Relaxed structures from a DFT study of these cases:
- W in place of one Si atom in the top plane of the Si-terminated tetragonal WSi2(112) surface
- W in place of one Si atom 0.5 Å below the Si-terminated tetragonal WSi2(112) surface
- W in place of one Si atom 2.5 Å below the Si-terminated tetragonal WSi2(112) surface
- W in place of one Si atom 4.4 Å below the Si-terminated tetragonal WSi2(112) surface

They can include metastable forms, forms that only their symmetry keeps from distorting, and reference structures, such as a clean host or a free molecule. Many lattices were held, and may come from another functional. Learned potentials proposed many of the starting structures, and made any amorphous part.

A slab (47 Si and 21 W atoms), relaxed in rev-vdW-DF2 with the first 20 atoms held:
68
Lattice="9.1245 0 0 -4.5622 9.0855 0 0 0 24" pbc="T T F"
Si 2.281 3.577 5.5
Si 6.843 3.577 5.5
Si -2.281 8.12 5.5
Si 2.281 8.12 5.5
Si 0 2.423 6.17
Si 4.562 2.423 6.17
Si 0 6.966 6.17
Si 4.562 6.966 6.17
W 2.281 1.302 6.821
W 6.843 1.302 6.821
W -2.281 5.844 6.821
W 2.281 5.844 6.821
Si 0 0.18 7.473
Si 4.562 0.18 7.473
Si 0 4.723 7.473
Si 4.562 4.723 7.473
Si 2.281 3.569 8.143
Si 6.843 3.569 8.143
Si -2.281 8.111 8.143
Si 2.281 8.111 8.143
W 0 2.441 8.819
W 4.562 2.441 8.82
W -0.001 6.98 8.816
W 4.563 6.981 8.816
Si 2.281 1.303 9.42
Si 6.843 1.295 9.412
Si -2.282 5.844 9.41
Si 2.281 5.845 9.421
Si 0.001 0.154 10.109
Si 4.563 0.153 10.108
Si 0.005 4.699 10.119
Si 4.56 4.699 10.119
W 2.281 3.573 10.769
W 6.843 3.566 10.762
W -2.28 8.11 10.765
W 2.281 8.104 10.761
Si -0.001 2.444 11.461
Si 4.563 2.444 11.463
Si 0 6.989 11.46
Si 4.561 6.988 11.46
Si 2.282 1.301 12.1
Si 6.843 1.289 12.087
Si -2.279 5.832 12.058
Si 2.282 5.832 12.109
W 0.004 0.161 12.73
W 4.559 0.16 12.729
W 0.004 4.703 12.76
W 4.562 4.704 12.762
Si 6.844 3.544 13.326
Si 2.282 3.545 13.353
Si -2.282 8.119 13.354
Si 2.282 8.088 13.353
Si 0.003 6.978 14.203
Si 4.556 6.979 14.202
Si -0.014 2.492 14.308
Si 4.58 2.494 14.315
W 6.845 1.264 14.638
W -2.28 5.791 14.599
W 2.285 1.269 14.659
W 2.283 5.765 14.688
Si -0.013 0.163 15.339
Si 4.557 0.161 15.337
Si -0.031 4.738 15.522
Si 4.593 4.74 15.523
Si 2.28 3.463 15.844
W 6.842 3.565 15.894
Si -2.342 8.02 15.879
Si 2.227 8.039 15.875

A slab (47 Si and 21 W atoms), relaxed in rev-vdW-DF2 with the first 20 atoms held:
68
Lattice="9.1245 0 0 -4.5622 9.0855 0 0 0 24" pbc="T T F"
Si 2.281 3.577 5.5
Si 6.843 3.577 5.5
Si -2.281 8.12 5.5
Si 2.281 8.12 5.5
Si 0 2.423 6.17
Si 4.562 2.423 6.17
Si 0 6.966 6.17
Si 4.562 6.966 6.17
W 2.281 1.302 6.821
W 6.843 1.302 6.821
W -2.281 5.844 6.821
W 2.281 5.844 6.821
Si 0 0.18 7.473
Si 4.562 0.18 7.473
Si 0 4.723 7.473
Si 4.562 4.723 7.473
Si 2.281 3.569 8.143
Si 6.843 3.569 8.143
Si -2.281 8.111 8.143
Si 2.281 8.111 8.143
W -0.001 2.438 8.81
W 4.562 2.442 8.81
W 0 6.98 8.816
W 4.562 6.981 8.82
Si 2.281 1.3 9.416
Si 6.843 1.3 9.417
Si -2.283 5.843 9.423
Si 2.282 5.843 9.423
Si 0.002 0.151 10.116
Si 4.564 0.155 10.104
Si 0.002 4.7 10.117
Si 4.564 4.702 10.11
W 2.272 3.569 10.761
W 6.853 3.569 10.762
W -2.286 8.115 10.76
W 2.288 8.114 10.761
Si 0 2.439 11.455
Si 4.565 2.443 11.469
Si 0 6.984 11.472
Si 4.563 7.002 11.508
Si 2.295 1.284 12.073
Si 6.835 1.283 12.074
Si -2.299 5.846 12.114
Si 2.301 5.845 12.113
W 4.566 0.156 12.7
W -0.001 4.696 12.75
W 4.565 4.663 12.715
W 0.003 0.183 12.779
Si 2.282 3.55 13.337
Si 6.866 3.552 13.349
Si -2.273 8.093 13.375
Si 2.277 8.092 13.379
Si 0.007 2.433 14.157
Si 4.551 2.425 14.221
Si 0.007 7.026 14.272
Si 4.564 7.267 14.479
W 6.859 1.249 14.649
W 2.286 1.259 14.643
W 2.293 5.819 14.65
W -2.29 5.826 14.654
Si 4.565 0.158 15.348
Si 4.539 4.817 15.305
Si -0.029 4.79 15.362
W -0.018 0.413 15.808
Si 2.189 3.501 15.802
Si 6.558 3.473 15.813
Si -2.597 8.03 15.933
Si 2.622 7.995 15.969

A slab (47 Si and 21 W atoms), relaxed in rev-vdW-DF2 with the first 20 atoms held:
68
Lattice="9.1245 0 0 -4.5622 9.0855 0 0 0 24" pbc="T T F"
Si 2.281 3.577 5.5
Si 6.843 3.577 5.5
Si -2.281 8.12 5.5
Si 2.281 8.12 5.5
Si 0 2.423 6.17
Si 4.562 2.423 6.17
Si 0 6.966 6.17
Si 4.562 6.966 6.17
W 2.281 1.302 6.821
W 6.843 1.302 6.821
W -2.281 5.844 6.821
W 2.281 5.844 6.821
Si 0 0.18 7.473
Si 4.562 0.18 7.473
Si 0 4.723 7.473
Si 4.562 4.723 7.473
Si 2.281 3.569 8.143
Si 6.843 3.569 8.143
Si -2.281 8.111 8.143
Si 2.281 8.111 8.143
W 0.002 2.44 8.818
W 4.562 2.436 8.82
W -0.005 6.982 8.825
W 4.565 6.981 8.81
Si 2.282 1.301 9.417
Si 6.843 1.305 9.424
Si -2.282 5.843 9.423
Si 2.28 5.845 9.418
Si -0.002 0.154 10.087
Si 4.565 0.151 10.112
Si 0 4.695 10.116
Si 4.565 4.698 10.109
W 2.292 3.573 10.76
W 6.837 3.57 10.777
W -2.288 8.116 10.786
W 2.286 8.116 10.773
Si 4.558 6.989 11.444
Si 0.005 2.45 11.475
Si 4.571 2.432 11.455
Si -0.007 6.979 11.466
Si 2.298 1.306 12.066
Si 6.865 1.301 12.121
Si -2.285 5.838 12.116
Si 2.265 5.825 12.087
W 0.011 0.162 12.708
W -0.011 4.696 12.733
W 4.575 4.706 12.725
W 4.564 0.138 12.758
Si 6.89 3.547 13.387
Si 2.267 3.553 13.357
Si -2.24 8.097 13.386
Si 2.229 8.089 13.38
Si 4.447 6.805 14.141
Si 4.638 2.483 14.208
Si -0.009 7.005 14.233
Si 0.028 2.414 14.491
W 2.425 1.351 14.625
W 6.907 1.217 14.687
W 2.196 5.766 14.663
W -2.317 5.855 14.705
W -4.095 8.899 15.227
Si 4.647 0.272 15.416
Si -0.045 4.707 15.356
Si 4.572 4.672 15.378
Si 2.769 7.938 15.844
Si 2.375 3.508 15.899
Si 6.853 3.485 15.92
Si -1.835 8.035 16.118

A slab (47 Si and 21 W atoms), relaxed in rev-vdW-DF2 with the first 20 atoms held:
68
Lattice="9.1245 0 0 -4.5622 9.0855 0 0 0 24" pbc="T T F"
Si 2.281 3.577 5.5
Si 6.843 3.577 5.5
Si -2.281 8.12 5.5
Si 2.281 8.12 5.5
Si 0 2.423 6.17
Si 4.562 2.423 6.17
Si 0 6.966 6.17
Si 4.562 6.966 6.17
W 2.281 1.302 6.821
W 6.843 1.302 6.821
W -2.281 5.844 6.821
W 2.281 5.844 6.821
Si 0 0.18 7.473
Si 4.562 0.18 7.473
Si 0 4.723 7.473
Si 4.562 4.723 7.473
Si 2.281 3.569 8.143
Si 6.843 3.569 8.143
Si -2.281 8.111 8.143
Si 2.281 8.111 8.143
W -0.002 2.442 8.826
W 4.562 2.441 8.821
W -0.002 6.982 8.815
W 4.565 6.981 8.821
Si 2.28 1.303 9.422
Si 6.843 1.299 9.421
Si -2.28 5.845 9.418
Si 2.282 5.845 9.416
Si 0.004 0.154 10.107
Si 4.56 0.154 10.104
Si 0.01 4.702 10.1
Si 4.564 4.698 10.113
W 2.281 3.576 10.781
W 6.843 3.565 10.78
W -2.28 8.105 10.772
W 2.285 8.116 10.77
Si -0.013 2.435 11.472
Si 4.574 2.433 11.47
Si 0.01 6.996 11.453
Si 4.567 6.988 11.463
Si 2.285 1.29 12.098
Si 6.831 1.278 12.114
Si -2.277 5.842 12.095
Si 2.308 5.844 12.096
W 0.013 0.139 12.734
W 4.549 0.139 12.73
W 0.034 4.725 12.719
W 4.586 4.688 12.75
Si 2.303 3.548 13.371
Si -2.284 8.104 13.374
Si 2.279 8.083 13.36
W 6.963 3.57 13.536
Si 4.559 2.456 14.245
Si 4.543 7.006 14.245
Si 0.041 2.395 14.298
Si 0.004 7.018 14.26
W 6.838 1.229 14.697
W 2.291 1.267 14.666
W 2.277 5.79 14.66
W -2.29 5.863 14.704
Si -0.012 0.149 15.377
Si 4.544 0.174 15.354
Si -0.109 4.718 15.413
Si 4.502 4.743 15.413
Si 1.956 3.482 15.9
Si 2.194 7.987 15.902
Si -2.33 8.067 15.947
Si 6.399 3.479 16.154

A slab (47 Si and 21 W atoms), relaxed in rev-vdW-DF2 with the first 20 atoms held:
68
Lattice="9.1245 0 0 -4.5622 9.0855 0 0 0 24" pbc="T T F"
Si 2.281 3.577 5.5
Si 6.843 3.577 5.5
Si -2.281 8.12 5.5
Si 2.281 8.12 5.5
Si 0 2.423 6.17
Si 4.562 2.423 6.17
Si 0 6.966 6.17
Si 4.562 6.966 6.17
W 2.281 1.302 6.821
W 6.843 1.302 6.821
W -2.281 5.844 6.821
W 2.281 5.844 6.821
Si 0 0.18 7.473
Si 4.562 0.18 7.473
Si 0 4.723 7.473
Si 4.562 4.723 7.473
Si 2.281 3.569 8.143
Si 6.843 3.569 8.143
Si -2.281 8.111 8.143
Si 2.281 8.111 8.143
W 0 2.441 8.825
W 4.568 2.441 8.831
W -0.004 6.982 8.822
W 4.563 6.983 8.813
Si 2.282 1.302 9.425
Si 6.842 1.297 9.421
Si -2.285 5.846 9.417
Si 2.279 5.844 9.414
Si 0.005 0.154 10.105
Si 4.558 0.155 10.11
Si -0.001 4.698 10.112
Si 4.551 4.704 10.095
W 2.287 3.574 10.781
W 6.848 3.564 10.775
W -2.285 8.105 10.772
W 2.273 8.115 10.77
Si 4.552 7.001 11.447
Si -0.003 2.431 11.474
Si 4.581 2.441 11.487
Si -0.013 6.987 11.465
Si 2.29 1.288 12.107
Si 6.873 1.254 12.111
Si -2.28 5.832 12.094
Si 2.23 5.845 12.092
W 0.019 0.137 12.741
W 4.553 0.132 12.743
W -0.034 4.675 12.745
W 4.499 4.763 12.703
Si 2.259 3.542 13.373
Si -2.276 8.09 13.373
Si 2.291 8.077 13.368
W 6.601 3.511 13.488
Si -0.009 2.46 14.219
Si 0.009 6.98 14.215
Si 4.554 7.013 14.254
Si 4.512 2.369 14.442
W 6.857 1.205 14.712
W 2.27 1.257 14.667
W -2.261 5.814 14.682
W 2.298 5.781 14.659
Si 4.532 0.104 15.389
Si -0.002 0.176 15.375
Si 0.072 4.748 15.391
Si 4.664 4.705 15.4
Si 2.551 3.475 15.92
Si -2.445 8.015 15.927
Si 2.157 7.975 15.906
Si 7.314 3.447 16.087

A slab (47 Si and 21 W atoms), relaxed in rev-vdW-DF2 with the first 20 atoms held:
68
Lattice="9.1245 0 0 -4.5622 9.0855 0 0 0 24" pbc="T T F"
Si 2.281 3.577 5.5
Si 6.843 3.577 5.5
Si -2.281 8.12 5.5
Si 2.281 8.12 5.5
Si 0 2.423 6.17
Si 4.562 2.423 6.17
Si 0 6.966 6.17
Si 4.562 6.966 6.17
W 2.281 1.302 6.821
W 6.843 1.302 6.821
W -2.281 5.844 6.821
W 2.281 5.844 6.821
Si 0 0.18 7.473
Si 4.562 0.18 7.473
Si 0 4.723 7.473
Si 4.562 4.723 7.473
Si 2.281 3.569 8.143
Si 6.843 3.569 8.143
Si -2.281 8.111 8.143
Si 2.281 8.111 8.143
W 0 2.444 8.826
W 4.562 2.439 8.837
W 0 6.984 8.808
W 4.563 6.971 8.819
Si 2.298 1.303 9.413
Si 6.826 1.302 9.413
Si -2.285 5.836 9.411
Si 2.285 5.837 9.41
Si 0.002 0.16 10.088
Si 4.563 0.22 10.146
Si 0.002 4.694 10.099
Si 4.563 4.663 10.132
W -2.277 8.103 10.748
W 2.278 8.102 10.747
W 2.302 3.568 10.777
W 6.823 3.566 10.777
Si 0.002 6.954 11.4
Si 4.562 7.036 11.421
Si 0 2.44 11.456
W 4.566 2.546 12.045
Si 2.268 1.248 12.06
Si 6.86 1.247 12.059
Si -2.255 5.869 12.093
Si 2.259 5.87 12.094
W 4.565 0.05 12.729
W 0.001 0.175 12.733
W 0.001 4.691 12.712
W 4.564 4.929 12.802
Si 2.31 3.562 13.362
Si 6.816 3.562 13.363
Si -2.291 8.088 13.363
Si 2.293 8.09 13.367
Si 0.001 2.475 14.211
Si -0.001 6.964 14.245
Si 4.558 7.093 14.305
W 2.289 1.275 14.645
W 6.837 1.276 14.645
Si 4.564 2.491 14.715
W -2.295 5.801 14.665
W 2.298 5.801 14.666
Si 4.552 0.108 15.345
Si -0.002 4.711 15.33
Si -0.007 0.226 15.372
Si 4.562 4.786 15.419
Si 2.184 3.478 15.924
Si 6.914 3.477 15.929
Si -2.371 8.023 15.902
Si 2.235 8.025 15.911
